Relaxed surfaces of PtTe5 (P21/m)

Miller indices refer to the conventional cell with roughly a = 13.9 Å, b = 4.0 Å, c = 13.3 Å, beta = 90.5°. A slab's termination, or an adsorbate's site, needn't be the most stable one. Unless it was free, the lattice is the bulk crystal's, which may come from another functional.

A (103) slab (12 Pt and 60 Te atoms), relaxed in r2SCAN+rVV10 with the first 30 atoms held:
72
Lattice="4.0468 0 0 0 42.8606 0 0 0 28.2566" pbc="T T F"
Te 1.012 27.134 11.392
Te 1.012 5.756 11.852
Pt 3.035 19.356 12.216
Te 3.035 23.83 12.242
Te 3.035 14.822 12.479
Te 3.035 34.261 12.618
Te 1.012 32.041 12.751
Te 3.035 3.591 12.923
Te 1.012 1.37 13.056
Te 1.012 20.81 13.195
Te 1.012 11.801 13.432
Pt 1.012 16.276 13.458
Te 3.035 29.876 13.822
Te 3.035 8.497 14.282
Te 3.035 17.775 14.356
Te 3.035 42.323 14.355
Pt 3.035 13.173 14.54
Te 3.035 37.704 14.461
Te 1.012 39.954 14.67
Te 3.035 26.015 15.192
Pt 1.012 9.936 15.322
Te 1.012 28.265 15.401
Te 1.012 5.334 15.506
Te 1.012 23.647 15.507
Te 1.012 14.612 15.58
Te 1.012 36.094 16.039
Pt 3.035 6.833 16.404
Te 3.035 11.308 16.43
Te 3.035 2.299 16.666
Te 3.035 21.739 16.805
Te 1.012 30.983 7.629
Te 3.035 27.652 8.449
Pt 3.035 32.447 8.602
Te 1.012 34.098 8.759
Te 1.012 13.69 9.043
Te 3.035 15.716 9.032
Te 1.012 24.337 9.208
Pt 1.012 29.072 9.539
Te 3.035 37.672 9.576
Te 3.035 7.139 10.146
Te 3.035 21.012 10.101
Te 3.035 11.606 10.322
Pt 3.035 25.743 10.329
Te 1.012 9.433 10.403
Te 3.035 30.53 10.561
Te 1.012 39.71 10.759
Pt 1.012 22.47 11.128
Te 1.012 35.868 11.111
Te 1.012 17.85 11.282
Te 3.035 41.699 11.358
Te 1.012 31.66 16.735
Te 3.035 34.05 16.689
Te 1.012 19.475 16.937
Te 1.012 8.295 17.381
Pt 1.012 3.735 17.649
Te 1.012 42.018 17.565
Te 1.012 24.293 18.466
Te 3.035 30.386 18.473
Te 3.035 38.603 18.495
Te 3.035 5.247 18.576
Te 3.035 17.945 18.6
Pt 3.035 0.514 18.654
Te 3.035 26.33 18.937
Te 1.012 11.936 19.271
Pt 1.012 40.071 19.277
Te 3.035 14.038 19.537
Te 1.012 1.964 19.713
Te 1.012 28.519 19.78
Te 1.012 16.308 20.083
Te 3.035 41.35 20.48
Te 3.035 9.826 20.7
Te 1.012 7.864 21.03
